Relaxed structures: P21/m HfSe3(10-1) on Pn-3m Cu2O(110)

2 cells of HfSe3(10-1) on 3 of Cu2O(110), with [010] along [1-11]; the film is strained by +0.9% and −1.4% in the plane and +0.1% along its normal. The learned potential PET-MAD placed the film on the substrate, for up to three pairs of terminations. DFT then relaxed up to 6 Å on each side of the interface, with the rest of the substrate held and the rest of the film rigid, and the same atoms of each slab alone.

The interface (96 Cu, 20 Hf, 48 O and 60 Se atoms), relaxed in r2SCAN+rVV10:
224
Lattice="4.2398 5.996 0 -8.4796 5.996 0 0 0 60.48" pbc="T T F"
Cu -2.422 3.002 6.891
Cu 1.818 3.002 6.891
Cu -2.422 8.998 6.891
O -4.191 3.002 7.544
O 0.049 3.002 7.544
O -4.191 8.998 7.544
O -6.235 6.001 7.573
O -1.995 6.001 7.573
O 2.245 6.001 7.573
Cu -0.877 1.411 7.702
Cu -5.115 4.595 7.706
Cu -0.875 4.595 7.706
Cu -5.117 7.407 7.702
Cu -0.877 7.407 7.702
Cu -5.115 10.591 7.706
Cu -7.337 6.001 9.02
Cu -3.097 6.001 9.02
Cu 1.143 6.001 9.02
Cu -3.316 2.997 9.207
Cu 0.923 2.997 9.207
Cu -3.316 8.993 9.207
O -8.429 6.001 10.52
O -4.189 6.001 10.52
O 0.05 6.001 10.52
Cu -1 1.518 10.563
O -2.087 3.004 10.587
Cu -5.236 4.486 10.558
Cu -0.996 4.486 10.558
Cu -5.24 7.514 10.563
Cu -1 7.514 10.563
O -6.327 9 10.587
O -2.087 9 10.587
Cu -5.236 10.482 10.558
Cu -3.18 2.998 12.042
Cu 1.06 2.998 12.042
Cu -7.42 5.996 12.042
Cu -3.18 5.996 12.042
Cu 1.06 5.996 12.042
Cu -3.18 8.994 12.042
Cu -1.06 1.499 13.541
O -4.24 2.998 13.541
O 0 2.998 13.541
Cu -5.3 4.497 13.541
Cu -1.06 4.497 13.541
Cu 3.18 4.497 13.541
O -6.36 5.996 13.541
O -2.12 5.996 13.541
O 2.12 5.996 13.541
Cu -5.3 7.495 13.541
Cu -1.06 7.495 13.541
O -4.24 8.994 13.541
Cu -3.18 2.998 15.04
Cu 1.06 2.998 15.04
Cu -7.42 5.996 15.04
Cu -3.18 5.996 15.04
Cu 1.06 5.996 15.04
Cu -3.18 8.994 15.04
O 0 0 16.539
Cu -1.06 1.499 16.539
O -2.12 2.998 16.539
O 2.12 2.998 16.539
Cu -5.3 4.497 16.539
Cu -1.06 4.497 16.539
Cu 3.18 4.497 16.539
O -4.24 5.996 16.539
O 0 5.996 16.539
Cu -5.3 7.495 16.539
Cu -1.06 7.495 16.539
O -2.12 8.994 16.539
Cu -3.18 2.998 18.038
Cu 1.06 2.998 18.038
Cu -7.42 5.996 18.038
Cu -3.18 5.996 18.038
Cu 1.06 5.996 18.038
Cu -3.18 8.994 18.038
Cu -1.06 1.499 19.537
O -4.24 2.998 19.537
O 0 2.998 19.537
Cu -5.3 4.497 19.537
Cu -1.06 4.497 19.537
Cu 3.18 4.497 19.537
O -6.36 5.996 19.537
O -2.12 5.996 19.537
O 2.12 5.996 19.537
Cu -5.3 7.495 19.537
Cu -1.06 7.495 19.537
O -4.24 8.994 19.537
Cu -3.18 2.998 21.036
Cu 1.06 2.998 21.036
Cu -7.42 5.996 21.036
Cu -3.18 5.996 21.036
Cu 1.06 5.996 21.036
Cu -3.18 8.994 21.036
O 0 0 22.535
Cu -1.06 1.499 22.535
O -2.12 2.998 22.535
O 2.12 2.998 22.535
Cu -5.3 4.497 22.535
Cu -1.06 4.497 22.535
Cu 3.18 4.497 22.535
O -4.24 5.996 22.535
O 0 5.996 22.535
Cu -5.3 7.495 22.535
Cu -1.06 7.495 22.535
O -2.12 8.994 22.535
Cu -3.18 2.998 24.034
Cu 1.06 2.998 24.034
Cu -7.42 5.996 24.034
Cu -3.18 5.996 24.034
Cu 1.06 5.996 24.034
Cu -3.18 8.994 24.034
Cu -1.07 1.529 25.538
O 0.013 3.008 25.53
Cu -5.274 4.492 25.505
Cu -1.065 4.492 25.519
Cu 3.205 4.545 25.512
O -6.299 6.018 25.481
O -2.137 5.983 25.53
O 2.113 6.027 25.523
Cu -5.264 7.535 25.523
Cu -1.069 7.477 25.53
O -4.212 9.039 25.544
O -0.003 8.971 25.519
Cu -7.429 6.138 26.92
Cu 1.145 3.083 26.979
Cu -3.27 5.943 26.993
Cu 0.982 5.991 26.98
Cu -3.319 3 27.117
Cu -3.164 8.974 27.064
Cu -5.182 10.646 28.25
O -0.037 0.253 28.385
Cu -1.25 1.665 28.404
O 2.212 3.202 28.449
Cu -5.435 4.451 28.404
Cu -1.341 4.504 28.397
O -4.416 5.999 28.437
Cu -1.117 7.409 28.398
Cu -5.34 7.612 28.445
O -0.089 5.862 28.45
O -2.155 8.916 28.56
O -2.41 3.053 28.676
Cu 1.165 4.783 29.622
Cu -7.078 6.06 29.631
Cu -2.97 6.062 29.683
Se -5.553 7.353 30.944
Se -0.055 3.321 31.066
Se 2.149 6.405 31.058
Se -3.501 3.607 31.219
Se -1.406 6.635 31.244
Se -3.437 10.188 31.177
Hf 2.42 3.865 31.988
Hf 0.381 0.872 32.063
Hf -1.661 4.53 33.057
Hf 0.481 7.544 33.053
Se -4.317 4.158 33.401
Se -2.199 7.142 33.458
Se -3.942 10.632 33.525
Se -6.141 7.717 33.623
Se -1.263 2.006 33.928
Se 0.86 5.012 33.916
Se -1.831 4.66 35.933
Se 0.289 7.658 35.933
Se 1.242 2.51 36.253
Se -5.37 4.949 36.265
Se 3.362 5.508 36.253
Se -3.25 7.947 36.265
Hf -1.406 2.1 36.726
Hf 0.714 5.098 36.726
Hf -3.455 5.816 37.997
Hf -1.335 8.814 37.997
Se 0.512 2.969 38.454
Se -6.109 5.404 38.47
Se 2.632 5.967 38.454
Se -3.989 8.402 38.47
Se -3.03 3.254 38.789
Se -0.91 6.252 38.789
Se -3.617 5.923 40.857
Se -1.497 8.921 40.857
Se -0.544 3.773 41.177
Se -7.156 6.212 41.19
Se 1.576 6.771 41.177
Se -5.036 9.21 41.19
Hf -3.192 3.363 41.65
Hf -1.072 6.361 41.65
Hf -5.24 7.079 42.921
Hf -3.12 10.077 42.921
Se -1.274 4.232 43.379
Se -7.895 6.667 43.394
Se 0.846 7.23 43.379
Se -5.775 9.665 43.394
Se -4.816 4.517 43.713
Se -2.696 7.515 43.713
Se -5.403 7.185 45.782
Se -3.283 10.183 45.782
Se -0.462 1.478 46.114
Se 1.658 4.476 46.114
Se -2.33 5.036 46.102
Se -0.21 8.034 46.102
Hf -4.978 4.626 46.575
Hf -2.858 7.624 46.575
Hf 1.453 2.345 47.846
Hf 3.573 5.343 47.846
Se -1.201 1.934 48.319
Se 0.919 4.932 48.319
Se -3.06 5.495 48.303
Se -0.94 8.493 48.303
Se -6.602 5.78 48.637
Se -4.482 8.778 48.637
Se 1.291 2.45 50.65
Se 3.411 5.448 50.65
Se -2.345 2.78 51.12
Se -0.225 5.778 51.12
Se -4.137 6.295 51.157
Se -2.017 9.293 51.157
Hf -6.799 5.922 51.553
Hf -4.679 8.92 51.553
Hf -0.206 3.508 52.65
Hf 1.914 6.506 52.65
Se -4.947 6.854 53.298
Se -2.827 9.851 53.298
Se -2.822 3.106 53.418
Se -0.702 6.104 53.418
Se 0.069 1.066 53.626
Se 2.189 4.064 53.626

The strained slab of P21/m HfSe3(10-1) alone (20 Hf and 60 Se atoms), relaxed in r2SCAN+rVV10:
80
Lattice="4.2398 5.996 0 -8.4796 5.996 0 0 0 35.84" pbc="T T F"
Se -0.028 3.451 6.569
Se 2.092 6.449 6.569
Se -5.621 7.405 6.764
Se -3.501 10.403 6.764
Se -3.468 3.637 6.915
Se -1.348 6.635 6.916
Hf 0.249 1.006 7.553
Hf 2.369 4.004 7.553
Hf -1.622 4.579 8.662
Hf 0.498 7.577 8.662
Se -4.291 4.215 9.049
Se -2.171 7.213 9.049
Se -6.077 7.728 9.064
Se -3.957 10.726 9.064
Se -1.234 2.056 9.56
Se 0.886 5.054 9.56
Se -1.82 4.719 11.572
Se 0.3 7.717 11.572
Se 1.253 2.57 11.892
Se -5.359 5.008 11.904
Se 3.373 5.568 11.892
Se -3.239 8.006 11.904
Hf -1.395 2.159 12.365
Hf 0.725 5.157 12.365
Hf -3.443 5.875 13.636
Hf -1.323 8.873 13.636
Se 0.523 3.028 14.094
Se -6.098 5.464 14.109
Se 2.643 6.026 14.094
Se -3.978 8.462 14.109
Se -3.019 3.313 14.428
Se -0.899 6.311 14.428
Se -3.606 5.982 16.497
Se -1.486 8.98 16.497
Se -0.533 3.833 16.817
Se -7.145 6.271 16.829
Se 1.587 6.83 16.817
Se -5.025 9.269 16.829
Hf -3.181 3.422 17.289
Hf -1.061 6.42 17.289
Hf -5.229 7.138 18.561
Hf -3.109 10.136 18.561
Se -1.263 4.291 19.018
Se -7.884 6.726 19.033
Se 0.857 7.289 19.018
Se -5.764 9.725 19.033
Se -4.805 4.576 19.352
Se -2.685 7.574 19.352
Se -5.392 7.245 21.421
Se -3.272 10.243 21.421
Se -2.319 5.095 21.741
Se -0.199 8.093 21.741
Se -0.451 1.538 21.753
Se 1.669 4.536 21.753
Hf -4.966 4.685 22.214
Hf -2.846 7.683 22.214
Hf 1.465 2.405 23.485
Hf 3.584 5.403 23.485
Se -3.048 5.554 23.942
Se -0.928 8.552 23.942
Se -1.19 1.993 23.958
Se 0.93 4.991 23.958
Se -6.591 5.839 24.276
Se -4.471 8.837 24.276
Se 1.302 2.51 26.289
Se 3.422 5.508 26.289
Se -2.334 2.839 26.759
Se -0.214 5.837 26.759
Se -4.126 6.354 26.796
Se -2.006 9.352 26.796
Hf -6.788 5.981 27.192
Hf -4.668 8.979 27.192
Hf -0.194 3.567 28.289
Hf 1.925 6.565 28.289
Se -4.935 6.913 28.938
Se -2.816 9.911 28.938
Se -2.81 3.165 29.057
Se -0.691 6.163 29.057
Se 0.08 1.125 29.265
Se 2.2 4.123 29.265
